Relaxed point defects in Ga3LiBeMg2Te8 (P-4)

Each is one defect in a periodic cell, named by the atoms that it adds and removes. Nearby atoms may have rearranged, and its site needn't be the most stable one. Unless it was free, the lattice is the bulk crystal's, which may come from another functional.

Be in place of one Te atom (Be5Ga12Li4Mg8Te31, charge -2), relaxed in r2SCAN:
60
Lattice="-12.4906 0 0 0 -12.4906 0 -6.2453 -6.2453 11.7847" pbc="T T T"
Ga -6.246 -6.277 0.018
Ga -0.08 -6.231 0.036
Ga -6.279 -0.028 0.023
Ga -12.184 -12.314 0.098
Te -1.423 -1.619 1.307
Te -4.745 -10.829 1.36
Te -7.779 -7.934 1.389
Te -1.537 -7.874 1.406
Te -11.003 -4.566 1.365
Te -4.719 -4.595 1.362
Te -7.781 -1.674 1.404
Be -11.201 -11.101 1.637
Ga -12.25 -9.507 2.742
Mg -9.469 -12.357 2.818
Mg -3.031 -12.485 2.906
Ga -6.231 -3.112 2.945
Ga -6.251 -9.395 2.997
Mg -9.396 -6.24 2.963
Mg -3.113 -6.245 2.954
Ga -12.512 -3.074 2.963
Te -10.869 -14.222 4.526
Te -4.6 -14.219 4.502
Te -14.071 -10.711 4.467
Te -10.885 -7.967 4.521
Te -4.642 -7.989 4.548
Te -14.108 -4.498 4.541
Te -7.846 -4.501 4.524
Te -7.831 -10.776 4.568
Li -12.521 -12.48 5.834
Li -12.487 -6.257 5.844
Be -15.619 -15.615 5.91
Li -6.237 -12.533 5.885
Be -15.593 -9.416 5.874
Be -9.366 -9.341 5.864
Li -6.257 -6.248 5.906
Be -9.401 -3.127 5.887
Te -10.787 -10.878 7.236
Te -14.211 -7.859 7.221
Te -8.008 -7.842 7.248
Te -10.821 -4.614 7.222
Te -14.23 -14.091 7.281
Te -7.992 -14.109 7.258
Te -4.525 -10.922 7.253
Te -4.533 -4.627 7.28
Ga -9.391 -12.482 8.801
Mg -6.257 -9.351 8.807
Ga -15.637 -6.303 8.809
Ga -9.411 -6.209 8.807
Mg -6.325 -15.664 8.901
Mg -12.527 -15.639 8.874
Ga -15.656 -12.523 8.855
Mg -12.518 -9.38 8.851
Te -7.909 -17.336 10.422
Te -10.82 -14.022 10.421
Te -14.176 -11.008 10.445
Te -7.941 -10.952 10.386
Te -17.046 -7.826 10.372
Te -10.857 -7.769 10.422
Te -14.224 -17.252 10.45
Te -17.132 -14.031 10.475

Be in place of one Te atom (Be5Ga12Li4Mg8Te31, charge -4), relaxed in r2SCAN:
60
Lattice="-12.4906 0 0 0 -12.4906 0 -6.2453 -6.2453 11.7847" pbc="T T T"
Ga -12.211 -12.212 0.203
Ga -12.516 -6.685 0.209
Be -11.179 -10.52 1.131
Te -4.679 -4.467 1.309
Te -1.386 -1.617 1.322
Te -4.708 -10.833 1.369
Te -7.656 -7.867 1.365
Te -11.038 -4.733 1.355
Te -7.822 -1.534 1.418
Te -1.771 -7.933 1.614
Mg -9.644 -11.99 2.521
Ga -12.354 -9.624 2.751
Mg -3.007 -12.491 2.939
Ga -12.456 -3.1 2.938
Ga -6.228 -3.018 2.895
Ga -6.219 -9.365 2.993
Mg -9.359 -6.294 2.96
Mg -3.189 -6.091 2.988
Te -10.782 -14.126 4.372
Te -4.599 -14.192 4.52
Te -7.876 -10.772 4.48
Te -14.069 -10.738 4.543
Te -10.881 -8.009 4.509
Te -4.675 -7.885 4.532
Te -14.076 -4.458 4.547
Te -7.815 -4.48 4.46
Be -9.32 -15.541 5.802
Be -3.124 -9.3 5.825
Li -12.448 -6.243 5.803
Be -15.554 -15.558 5.939
Li -12.501 -12.553 5.881
Li -6.205 -12.415 5.891
Be -9.342 -9.348 5.856
Li -6.282 -6.205 5.962
Te -4.497 -10.748 7.139
Te -10.783 -4.547 7.109
Te -14.18 -7.807 7.202
Te -7.867 -14.147 7.279
Te -14.279 -14.032 7.295
Te -10.715 -10.908 7.253
Te -7.995 -7.87 7.281
Te -4.513 -4.587 7.295
Mg -12.506 -15.534 8.73
Ga -9.444 -6.186 8.738
Ga -9.299 -12.527 8.801
Mg -12.571 -9.453 8.832
Mg -6.164 -9.379 8.807
Ga -15.608 -6.274 8.811
Mg -6.241 -15.712 9.093
Ga -16.187 -12.739 9.068
Te -14.09 -17.219 10.35
Te -10.885 -7.77 10.329
Te -8.009 -17.36 10.411
Te -10.8 -14.006 10.394
Te -7.653 -11.234 10.389
Te -14.188 -11.019 10.407
Te -17.052 -7.74 10.401
Te -17.126 -14.931 11.284
Ga -12.457 -12.399 11.723
Ga -12.494 -6.263 11.775

Be in place of one Te atom (Be5Ga12Li4Mg8Te31, charge +1, atomic moments summing to 0.7 μB), relaxed in r2SCAN:
60
Lattice="-12.4906 0 0 0 -12.4906 0 -6.2453 -6.2453 11.7847" pbc="T T T"
Ga -6.141 -6.28 0.071
Ga -12.247 -12.009 0.54
Te -11.014 -4.686 1.332
Te -7.593 -1.68 1.329
Te -1.419 -1.615 1.304
Te -4.565 -10.809 1.394
Te -1.502 -8.05 1.392
Te -7.661 -7.962 1.369
Te -4.584 -4.605 1.353
Ga -12.22 -9.99 2.663
Mg -9.377 -6.331 2.939
Ga -12.5 -3.146 2.885
Mg -2.971 -12.613 3.036
Ga -6.104 -9.272 3.009
Mg -3.041 -6.281 2.99
Ga -6.133 -3.191 2.955
Mg -8.838 -12.826 3.344
Te -10.821 -8.183 4.392
Te -10.886 -14.233 4.485
Te -14.019 -4.533 4.541
Te -7.829 -4.547 4.462
Te -4.596 -14.273 4.562
Te -14.091 -10.791 4.553
Te -7.655 -10.714 4.585
Te -4.548 -7.952 4.624
Li -12.412 -6.419 5.746
Be -9.362 -3.161 5.822
Li -12.479 -12.487 5.894
Be -9.288 -9.334 5.904
Li -6.224 -6.222 5.919
Be -15.559 -3.17 5.922
Li -6.068 -12.46 5.996
Be -15.539 -9.403 5.987
Te -7.925 -14.121 7.155
Te -10.692 -10.908 7.236
Te -10.774 -4.692 7.15
Te -14.192 -14.101 7.277
Te -14.148 -7.855 7.313
Te -7.91 -7.821 7.33
Te -4.451 -4.674 7.292
Te -4.465 -10.821 7.441
Ga -9.234 -12.49 8.737
Mg -12.493 -15.711 8.777
Mg -6.187 -15.592 8.796
Ga -9.387 -6.197 8.786
Ga -15.562 -12.522 8.889
Mg -12.409 -9.392 8.866
Ga -15.574 -6.285 8.901
Mg -6.156 -9.216 9.056
Te -7.899 -17.148 10.425
Te -10.749 -14.075 10.359
Te -7.904 -11.001 10.42
Te -10.716 -7.753 10.44
Te -14.128 -17.19 10.484
Te -17.026 -14.083 10.476
Te -14.038 -11.043 10.467
Te -17.046 -7.543 10.626
Be -9.304 -15.601 11.741
Ga -6.286 -12.582 11.733
Ga -12.387 -6.207 11.711

Be in place of one Te atom (Be5Ga12Li4Mg8Te31, charge +3, atomic moments summing to 0.5 μB), loosely relaxed in r2SCAN:
60
Lattice="-12.4906 0 0 0 -12.4906 0 -6.2453 -6.2453 11.7847" pbc="T T T"
Ga -12.485 -12.433 0.014
Ga -6.212 -6.423 0.005
Be -9.43 -9.372 0.082
Ga -0.129 -6.293 0.116
Ga -6.344 -12.437 0.161
Te -11.22 -4.406 1.244
Te -1.632 -7.948 1.426
Te -4.836 -4.635 1.397
Te -1.555 -1.533 1.401
Te -10.972 -10.734 1.497
Te -4.851 -10.736 1.472
Te -7.908 -7.93 1.498
Te -7.82 -1.66 1.49
Mg -8.73 -5.213 1.908
Mg -3.121 -12.366 2.995
Mg -3.219 -6.245 3.003
Ga -12.615 -3.036 3.019
Mg -9.434 -12.523 3.078
Ga -6.214 -3.065 3.082
Ga -6.308 -9.395 3.174
Ga -12.512 -9.102 3.172
Te -14.15 -4.51 4.545
Te -7.922 -4.517 4.466
Te -10.972 -14.241 4.609
Te -4.599 -14.163 4.569
Te -14.093 -10.689 4.633
Te -7.967 -10.756 4.68
Te -4.698 -7.981 4.658
Li -12.54 -6.275 5.843
Be -15.622 -15.592 5.927
Li -12.513 -12.447 5.939
Li -6.343 -6.237 5.891
Be -9.434 -3.169 5.901
Li -6.261 -12.514 5.97
Be -15.638 -9.383 6.017
Be -9.044 -9.664 6.5
Te -4.592 -4.601 7.228
Te -14.227 -14.077 7.3
Te -8.045 -14.126 7.259
Te -14.234 -7.819 7.346
Te -10.797 -4.747 7.255
Te -10.86 -10.879 7.449
Te -4.554 -10.902 7.388
Te -7.954 -7.807 7.45
Mg -6.359 -15.683 8.837
Mg -12.463 -15.609 8.804
Ga -15.739 -6.19 8.801
Ga -9.412 -12.575 8.891
Ga -15.624 -12.532 8.875
Mg -6.214 -9.376 9.046
Mg -12.568 -9.298 9.05
Ga -9.446 -6.232 8.966
Te -7.979 -17.176 10.528
Te -14.233 -17.126 10.455
Te -10.773 -14.163 10.5
Te -17.127 -14.088 10.489
Te -7.971 -11.055 10.458
Te -16.993 -7.692 10.526
Te -14.2 -11.091 10.593
Te -10.907 -7.692 10.605

Be in place of one Te atom (Be5Ga12Li4Mg8Te31, charge -1, atomic moments summing to 0.4 μB), relaxed in r2SCAN:
60
Lattice="-12.4906 0 0 0 -12.4906 0 -6.2453 -6.2453 11.7847" pbc="T T T"
Ga -6.253 -6.262 0.006
Ga -0.055 -6.246 0.031
Ga -6.258 -0.008 0.004
Ga -12.206 -12.423 0.079
Te -1.465 -1.655 1.295
Te -4.737 -10.821 1.353
Te -7.782 -7.923 1.376
Te -1.483 -7.919 1.416
Te -10.995 -4.562 1.356
Te -4.738 -4.579 1.365
Te -7.764 -1.692 1.355
Be -11.349 -11.09 1.625
Mg -9.418 -12.465 2.843
Ga -12.248 -9.47 2.849
Mg -3.037 -12.479 2.902
Mg -3.108 -6.264 2.934
Ga -12.531 -3.102 2.944
Ga -6.252 -9.382 2.967
Mg -9.387 -6.23 2.953
Ga -6.235 -3.109 2.97
Te -10.9 -14.208 4.507
Te -4.607 -14.205 4.504
Te -7.899 -10.759 4.495
Te -14.077 -10.709 4.484
Te -4.651 -7.992 4.535
Te -14.11 -4.51 4.534
Te -7.856 -4.49 4.535
Te -10.885 -7.931 4.554
Li -6.269 -12.504 5.847
Be -9.396 -15.596 5.894
Li -12.531 -12.473 5.863
Be -3.116 -9.405 5.88
Be -9.381 -9.333 5.88
Li -12.491 -6.229 5.887
Li -6.253 -6.247 5.893
Be -3.13 -3.127 5.898
Te -10.784 -10.874 7.245
Te -4.534 -10.923 7.243
Te -14.217 -7.854 7.221
Te -14.223 -14.107 7.274
Te -7.99 -14.089 7.252
Te -7.98 -7.851 7.254
Te -10.79 -4.619 7.272
Te -4.535 -4.631 7.264
Ga -15.646 -12.526 8.83
Ga -9.392 -12.48 8.81
Mg -12.511 -9.367 8.85
Mg -6.255 -9.382 8.831
Ga -15.633 -6.287 8.797
Ga -9.355 -6.219 8.824
Mg -12.522 -15.629 8.903
Mg -6.303 -15.643 8.873
Te -7.86 -17.312 10.447
Te -10.809 -14.014 10.441
Te -14.181 -11.003 10.425
Te -7.943 -10.969 10.414
Te -17.019 -7.841 10.37
Te -10.829 -7.753 10.417
Te -14.235 -17.248 10.463
Te -17.114 -14.027 10.456

Be in place of one Te atom (Be5Ga12Li4Mg8Te31, charge -3, atomic moments summing to 0.4 μB), relaxed in r2SCAN:
60
Lattice="-12.4906 0 0 0 -12.4906 0 -6.2453 -6.2453 11.7847" pbc="T T T"
Ga -12.148 -12.3 0.141
Ga -12.526 -6.652 0.203
Be -11.276 -10.478 1.101
Te -7.669 -7.851 1.346
Te -11.027 -4.726 1.337
Te -4.694 -4.45 1.323
Te -1.38 -1.607 1.296
Te -4.705 -10.829 1.364
Te -7.818 -1.554 1.39
Te -1.711 -7.954 1.642
Mg -9.69 -12.12 2.562
Ga -12.3 -9.55 2.847
Mg -2.993 -12.479 2.935
Ga -12.472 -3.119 2.911
Ga -6.239 -3.017 2.923
Ga -6.232 -9.358 2.96
Mg -9.348 -6.276 2.952
Mg -3.198 -6.11 2.988
Te -10.815 -14.144 4.379
Te -7.947 -10.755 4.406
Te -4.596 -14.183 4.513
Te -14.045 -10.732 4.549
Te -4.688 -7.907 4.522
Te -14.072 -4.465 4.535
Te -7.82 -4.477 4.478
Te -10.876 -7.956 4.55
Be -9.323 -15.547 5.824
Li -6.249 -12.406 5.827
Be -3.134 -9.318 5.825
Be -15.545 -15.56 5.928
Li -12.5 -12.545 5.903
Be -9.347 -9.338 5.868
Li -12.457 -6.21 5.854
Li -6.271 -6.214 5.949
Te -4.519 -10.789 7.114
Te -14.189 -7.817 7.193
Te -10.753 -4.563 7.194
Te -7.881 -14.123 7.26
Te -14.264 -14.044 7.293
Te -10.711 -10.901 7.255
Te -7.97 -7.876 7.29
Te -4.505 -4.597 7.275
Mg -12.514 -15.535 8.777
Ga -9.312 -12.526 8.81
Mg -12.558 -9.436 8.823
Mg -6.161 -9.42 8.807
Ga -15.595 -6.269 8.796
Ga -9.397 -6.219 8.782
Mg -6.251 -15.703 9.02
Ga -16.13 -12.724 9.073
Te -10.879 -7.763 10.342
Te -7.944 -17.35 10.436
Te -14.131 -17.217 10.391
Te -10.795 -13.998 10.422
Te -7.679 -11.225 10.406
Te -14.176 -10.991 10.399
Te -17.011 -7.783 10.384
Te -17.189 -14.904 11.229
Ga -12.459 -12.376 11.719
Ga -12.489 -6.249 11.775

Be in place of one Te atom (Be5Ga12Li4Mg8Te31, charge -5, atomic moments summing to 0.5 μB), relaxed in r2SCAN:
60
Lattice="-12.4906 0 0 0 -12.4906 0 -6.2453 -6.2453 11.7847" pbc="T T T"
Ga -12.437 -6.717 0.133
Ga -12.267 -12.248 0.252
Be -11.178 -10.568 1.135
Te -11.062 -4.761 1.31
Te -4.677 -4.478 1.304
Te -1.417 -1.651 1.349
Te -4.705 -10.841 1.359
Te -7.66 -7.876 1.384
Te -7.807 -1.534 1.406
Te -1.736 -7.925 1.562
Mg -9.636 -12.002 2.539
Ga -12.348 -9.615 2.734
Mg -3.01 -12.496 2.923
Mg -9.381 -6.275 2.918
Ga -6.226 -3.023 2.89
Ga -6.197 -9.369 3.039
Mg -3.143 -6.088 2.967
Ga -12.378 -3.083 3.004
Te -10.706 -13.987 4.445
Te -7.834 -4.466 4.447
Te -4.613 -14.186 4.522
Te -7.905 -10.79 4.494
Te -14.082 -10.726 4.527
Te -10.887 -7.99 4.5
Te -4.635 -7.827 4.542
Te -14.113 -4.466 4.567
Be -9.294 -15.481 5.805
Be -9.364 -9.351 5.847
Be -3.118 -9.278 5.828
Li -12.466 -6.227 5.8
Be -15.575 -15.572 5.942
Li -12.521 -12.525 5.895
Li -6.212 -12.405 5.899
Li -6.283 -6.186 5.942
Te -4.498 -10.737 7.14
Te -10.774 -4.52 7.085
Te -14.168 -7.815 7.221
Te -7.834 -14.144 7.312
Te -14.299 -14.032 7.296
Te -10.742 -10.886 7.257
Te -7.997 -7.865 7.251
Te -4.531 -4.589 7.305
Mg -12.509 -15.534 8.715
Ga -9.453 -6.19 8.717
Ga -9.306 -12.508 8.793
Mg -6.185 -9.38 8.803
Ga -15.619 -6.276 8.818
Mg -12.578 -9.465 8.856
Mg -6.256 -15.754 9.11
Ga -16.2 -12.739 9.097
Te -14.064 -17.233 10.343
Te -10.863 -7.802 10.315
Te -8.034 -17.385 10.42
Te -10.815 -13.999 10.381
Te -7.672 -11.226 10.376
Te -14.193 -11.023 10.422
Te -17.081 -7.737 10.403
Te -17.099 -15.043 11.248
Ga -12.472 -12.413 11.74
Ga -12.457 -6.279 11.761

Be in place of one Ga atom (Be5Ga11Li4Mg8Te32, charge -1), relaxed in r2SCAN:
60
Lattice="-12.4906 0 0 0 -12.4906 0 -6.2453 -6.2453 11.7847" pbc="T T T"
Ga -6.247 -12.49 0.008
Ga -6.247 -6.253 0.005
Ga -12.476 -12.441 0.065
Ga -12.513 -6.307 0.069
Te -4.73 -10.817 1.362
Te -7.768 -7.917 1.367
Te -10.975 -4.568 1.353
Te -4.728 -4.577 1.362
Te -7.773 -1.673 1.361
Te -1.524 -1.677 1.362
Te -11.079 -10.755 1.47
Te -1.421 -7.989 1.478
Mg -9.409 -12.447 2.898
Mg -3.081 -6.293 2.901
Mg -3.066 -12.445 2.968
Be -12.487 -9.37 2.975
Ga -6.248 -9.369 2.968
Mg -9.426 -6.287 2.966
Ga -12.493 -3.125 2.962
Ga -6.247 -3.121 2.963
Te -14.035 -10.651 4.426
Te -10.942 -8.084 4.427
Te -10.88 -14.221 4.523
Te -4.625 -14.221 4.52
Te -7.851 -10.768 4.528
Te -4.641 -7.976 4.528
Te -14.099 -4.524 4.527
Te -7.862 -4.522 4.519
Li -12.54 -12.45 5.82
Be -15.575 -9.39 5.849
Be -9.409 -9.353 5.848
Li -12.447 -6.304 5.826
Li -6.236 -12.494 5.894
Li -6.251 -6.253 5.896
Be -15.61 -3.13 5.891
Be -9.371 -3.129 5.89
Te -14.222 -14.085 7.245
Te -10.779 -10.89 7.241
Te -7.991 -7.862 7.249
Te -14.223 -7.838 7.247
Te -10.776 -4.648 7.244
Te -7.977 -14.101 7.259
Te -4.512 -10.865 7.251
Te -4.53 -4.628 7.264
Mg -12.49 -15.608 8.849
Ga -15.631 -12.49 8.814
Ga -9.379 -12.482 8.812
Mg -12.494 -9.363 8.837
Ga -15.623 -6.247 8.819
Ga -9.365 -6.241 8.813
Mg -6.248 -15.606 8.88
Mg -6.25 -9.362 8.866
Te -14.171 -17.223 10.427
Te -7.931 -17.221 10.431
Te -17.044 -14.01 10.444
Te -10.802 -14.009 10.437
Te -14.162 -10.98 10.419
Te -7.902 -11.015 10.432
Te -10.817 -7.76 10.427
Te -17.076 -7.733 10.446

Ga in place of one Te atom (Be4Ga13Li4Mg8Te31, charge +1), relaxed in r2SCAN:
60
Lattice="-12.4906 0 0 0 -12.4906 0 -6.2453 -6.2453 11.7847" pbc="T T T"
Te -4.732 -10.806 1.336
Te -10.982 -4.567 1.31
Te -4.691 -4.604 1.33
Te -7.732 -1.754 1.324
Te -1.473 -1.595 1.309
Ga -11.718 -10.818 1.413
Te -7.767 -7.931 1.359
Te -1.501 -7.935 1.388
Mg -3.093 -12.449 2.918
Ga -6.216 -9.351 2.941
Mg -3.138 -6.273 2.947
Mg -9.344 -6.205 2.905
Ga -6.18 -3.172 2.943
Ga -12.515 -3.134 2.888
Ga -12.42 -9.21 3.121
Mg -8.802 -12.996 3.476
Te -10.973 -14.234 4.546
Te -4.625 -14.199 4.497
Te -7.86 -10.691 4.524
Te -14.114 -4.494 4.48
Te -7.855 -4.486 4.525
Te -14.093 -10.709 4.552
Te -4.65 -7.989 4.553
Te -10.818 -7.859 4.623
Li -12.528 -12.455 5.93
Li -6.219 -12.456 5.891
Be -15.63 -9.378 5.936
Li -12.536 -6.195 5.893
Li -6.265 -6.247 5.886
Be -9.424 -3.137 5.901
Be -3.123 -3.115 5.874
Be -9.372 -9.344 5.953
Te -8.013 -14.066 7.193
Te -14.207 -7.846 7.24
Te -4.518 -4.639 7.22
Te -14.221 -14.118 7.27
Te -10.782 -10.864 7.263
Te -4.515 -10.926 7.292
Te -7.964 -7.847 7.287
Te -10.817 -4.632 7.276
Mg -6.279 -15.613 8.776
Ga -15.619 -12.555 8.846
Ga -9.392 -12.481 8.808
Ga -9.431 -6.266 8.793
Ga -15.602 -6.236 8.777
Mg -12.522 -15.621 8.918
Mg -12.517 -9.371 8.872
Mg -6.245 -9.402 8.859
Te -7.937 -17.24 10.349
Te -10.777 -14.03 10.44
Te -14.173 -11.025 10.434
Te -7.946 -10.981 10.427
Te -16.973 -7.825 10.374
Te -10.83 -7.768 10.45
Te -14.248 -17.225 10.486
Te -17.118 -14.074 10.457
Ga -6.163 -6.277 11.577
Ga -12.504 -18.725 11.78
Ga -12.475 -12.521 11.776
Ga -6.278 -12.498 11.776

Ga in place of one Te atom (Be4Ga13Li4Mg8Te31, charge +3), loosely relaxed in r2SCAN:
60
Lattice="-12.4906 0 0 0 -12.4906 0 -6.2453 -6.2453 11.7847" pbc="T T T"
Ga -6.309 -12.478 0.034
Te -11.053 -10.875 1.335
Te -11.173 -4.509 1.302
Te -4.812 -10.799 1.431
Te -7.756 -7.858 1.421
Te -1.63 -7.848 1.362
Te -4.739 -4.556 1.395
Te -1.595 -1.659 1.374
Te -7.759 -1.688 1.464
Mg -8.583 -5.136 1.835
Ga -12.888 -9.628 2.681
Mg -9.489 -12.598 2.964
Mg -3.164 -12.475 2.959
Ga -6.2 -9.283 3.043
Mg -3.191 -6.205 3.039
Ga -12.583 -3.089 3
Ga -10.04 -8.549 3.068
Ga -6.185 -3.059 3.098
Te -8.131 -10.558 4.441
Te -7.882 -4.544 4.458
Te -10.94 -14.278 4.577
Te -4.612 -14.164 4.627
Te -14.092 -10.78 4.62
Te -4.637 -7.975 4.648
Te -14.141 -4.485 4.573
Li -12.465 -12.528 5.931
Li -6.332 -12.419 5.858
Li -12.551 -6.206 5.906
Li -6.278 -6.221 5.889
Be -9.38 -3.173 5.878
Be -15.61 -15.586 5.982
Be -15.619 -9.377 5.988
Be -9.043 -9.658 6.479
Te -7.994 -14.108 7.21
Te -10.77 -4.7 7.243
Te -14.21 -14.069 7.329
Te -4.549 -10.897 7.31
Te -14.192 -7.867 7.298
Te -4.542 -4.631 7.268
Te -10.837 -10.9 7.395
Te -7.945 -7.798 7.38
Mg -6.269 -15.613 8.848
Ga -9.373 -12.589 8.845
Ga -15.631 -6.219 8.821
Mg -12.513 -15.683 8.86
Ga -15.686 -12.543 8.868
Ga -9.446 -6.233 8.912
Mg -6.217 -9.393 8.964
Mg -12.515 -9.298 9.004
Te -7.992 -11.019 10.425
Te -14.221 -17.211 10.477
Te -7.951 -17.207 10.457
Te -17.072 -14.067 10.504
Te -10.764 -14.14 10.465
Te -14.191 -11.028 10.525
Te -16.982 -7.782 10.471
Te -10.813 -7.75 10.563
Ga -12.352 -12.499 11.694
Ga -6.286 -12.517 11.723
Ga -6.333 -6.367 11.671

Ga in place of one Te atom (Be4Ga13Li4Mg8Te31, charge +5), loosely relaxed in r2SCAN:
60
Lattice="-12.4906 0 0 0 -12.4906 0 -6.2453 -6.2453 11.7847" pbc="T T T"
Ga -6.166 -12.568 0.184
Ga -12.554 -6.225 0.169
Te -4.697 -4.582 1.303
Te -10.983 -4.509 1.306
Te -7.781 -1.766 1.326
Te -4.727 -10.757 1.355
Te -1.525 -8.038 1.377
Te -1.654 -1.755 1.422
Te -7.693 -7.812 1.503
Mg -3.206 -6.295 2.919
Ga -6.207 -3.19 2.941
Mg -3.153 -12.442 2.964
Mg -9.513 -6.111 3.002
Ga -12.549 -3.198 2.972
Ga -6.211 -9.546 3.105
Mg -8.925 -12.986 3.435
Ga -12.823 -8.934 3.455
Te -4.665 -14.227 4.496
Te -14.147 -4.592 4.507
Te -7.847 -4.524 4.518
Te -10.998 -14.296 4.577
Te -7.9 -10.779 4.627
Te -10.805 -7.97 4.622
Te -4.704 -8.001 4.556
Te -14.142 -10.759 4.655
Be -3.151 -3.146 5.817
Li -12.46 -12.474 5.929
Li -6.238 -12.549 5.948
Li -12.562 -6.264 5.941
Li -6.34 -6.311 5.895
Be -9.409 -3.178 5.888
Be -3.217 -9.371 5.974
Be -9.376 -9.42 6.08
Te -14.239 -14.123 7.187
Te -8.035 -14.118 7.233
Te -10.79 -4.705 7.224
Te -4.605 -4.63 7.165
Te -4.577 -10.914 7.292
Te -14.309 -7.844 7.303
Te -10.81 -10.902 7.351
Te -7.982 -7.878 7.367
Mg -6.4 -15.774 8.75
Mg -12.371 -15.499 8.704
Ga -15.501 -12.441 8.698
Ga -15.848 -6.268 8.707
Ga -9.391 -12.531 8.832
Ga -9.47 -6.282 8.823
Mg -12.565 -9.364 8.891
Mg -6.248 -9.433 8.935
Te -14.065 -17.301 10.298
Te -17.171 -13.999 10.315
Te -8.036 -17.232 10.478
Te -10.776 -14.072 10.471
Te -7.92 -11.066 10.463
Te -14.245 -10.993 10.465
Te -17.018 -7.764 10.54
Te -10.87 -7.78 10.462
Ga -15.189 -15.26 11.399
Ga -6.669 -6.683 11.415
Ga -12.409 -12.419 11.646

Ga in place of one Te atom (Be4Ga13Li4Mg8Te31, charge -1), relaxed in r2SCAN:
60
Lattice="-12.4906 0 0 0 -12.4906 0 -6.2453 -6.2453 11.7847" pbc="T T T"
Ga -6.249 -6.272 0.014
Ga -0.066 -6.222 0.022
Ga -6.255 -0.017 0.014
Te -1.464 -1.607 1.32
Te -4.74 -10.82 1.362
Te -7.778 -7.928 1.394
Te -1.548 -7.887 1.37
Te -10.998 -4.555 1.352
Te -4.711 -4.599 1.359
Te -7.738 -1.73 1.362
Ga -11.082 -11.235 1.74
Ga -12.362 -9.427 2.801
Mg -3.065 -12.476 2.928
Ga -12.513 -3.081 2.942
Mg -9.225 -12.541 3.001
Ga -6.232 -9.367 2.989
Mg -9.396 -6.23 2.957
Mg -3.103 -6.244 2.957
Ga -6.206 -3.14 2.962
Te -4.611 -14.22 4.516
Te -14.1 -10.707 4.499
Te -10.891 -7.949 4.526
Te -14.101 -4.489 4.531
Te -7.847 -4.503 4.531
Te -10.886 -14.241 4.551
Te -7.796 -10.741 4.595
Te -4.632 -7.972 4.551
Be -15.615 -15.613 5.909
Li -12.526 -12.471 5.853
Li -6.221 -12.525 5.906
Be -15.611 -9.398 5.905
Be -9.386 -9.334 5.873
Li -12.497 -6.246 5.858
Li -6.252 -6.242 5.904
Be -9.395 -3.14 5.911
Te -8 -14.088 7.246
Te -10.792 -10.869 7.237
Te -14.213 -7.85 7.239
Te -8.003 -7.834 7.244
Te -10.822 -4.621 7.248
Te -14.226 -14.094 7.279
Te -4.525 -10.92 7.273
Te -4.529 -4.626 7.273
Ga -9.401 -12.475 8.802
Mg -6.268 -9.363 8.811
Ga -15.64 -6.29 8.81
Ga -9.409 -6.226 8.793
Mg -12.537 -15.633 8.896
Mg -6.304 -15.629 8.862
Ga -15.643 -12.526 8.854
Mg -12.515 -9.375 8.859
Te -7.967 -17.248 10.391
Te -10.821 -14.015 10.424
Te -14.18 -11.005 10.444
Te -7.95 -10.953 10.397
Te -17.08 -7.801 10.365
Te -10.828 -7.762 10.424
Te -14.235 -17.256 10.475
Te -17.126 -14.028 10.474
Ga -18.586 -18.562 11.751

Ga in place of one Te atom (Be4Ga13Li4Mg8Te31, charge -3), relaxed in r2SCAN:
60
Lattice="-12.4906 0 0 0 -12.4906 0 -6.2453 -6.2453 11.7847" pbc="T T T"
Ga -12.393 -12.264 0.072
Ga -12.505 -6.637 0.164
Ga -10.979 -10.691 1.296
Te -11.034 -4.718 1.337
Te -4.675 -4.485 1.321
Te -1.48 -1.654 1.3
Te -4.726 -10.841 1.384
Te -7.672 -7.868 1.378
Te -7.767 -1.635 1.367
Te -1.759 -7.923 1.552
Mg -9.358 -12.215 2.709
Ga -12.463 -9.502 2.82
Ga -12.475 -3.098 2.901
Ga -6.209 -3.072 2.93
Mg -3.036 -12.5 2.953
Ga -6.211 -9.342 2.997
Mg -9.373 -6.287 2.963
Mg -3.171 -6.101 2.997
Te -10.808 -14.141 4.386
Te -4.616 -14.207 4.535
Te -7.825 -10.738 4.546
Te -10.903 -7.979 4.536
Te -4.657 -7.885 4.537
Te -14.064 -4.454 4.543
Te -7.829 -4.493 4.48
Te -14.106 -10.736 4.559
Be -9.338 -15.557 5.821
Li -12.472 -6.232 5.846
Be -15.554 -15.566 5.941
Li -12.522 -12.542 5.895
Li -6.197 -12.436 5.92
Be -9.372 -9.338 5.874
Be -3.143 -9.314 5.855
Li -6.275 -6.214 5.949
Te -4.51 -10.774 7.167
Te -14.2 -7.817 7.224
Te -10.794 -4.556 7.156
Te -7.897 -14.135 7.268
Te -14.289 -14.036 7.305
Te -10.736 -10.903 7.256
Te -8.001 -7.856 7.277
Te -4.512 -4.602 7.284
Ga -9.447 -6.202 8.736
Mg -12.537 -15.543 8.767
Ga -9.331 -12.53 8.805
Mg -12.572 -9.446 8.846
Mg -6.194 -9.399 8.8
Ga -15.633 -6.285 8.821
Mg -6.234 -15.686 9.032
Ga -16.153 -12.724 9.088
Te -10.864 -7.765 10.333
Te -8.053 -17.274 10.38
Te -14.131 -17.232 10.385
Te -10.823 -14.008 10.409
Te -7.699 -11.214 10.394
Te -14.191 -11.019 10.413
Te -17.106 -7.75 10.399
Te -17.113 -14.867 11.206
Ga -12.469 -12.402 11.738
Ga -12.484 -6.26 11.766
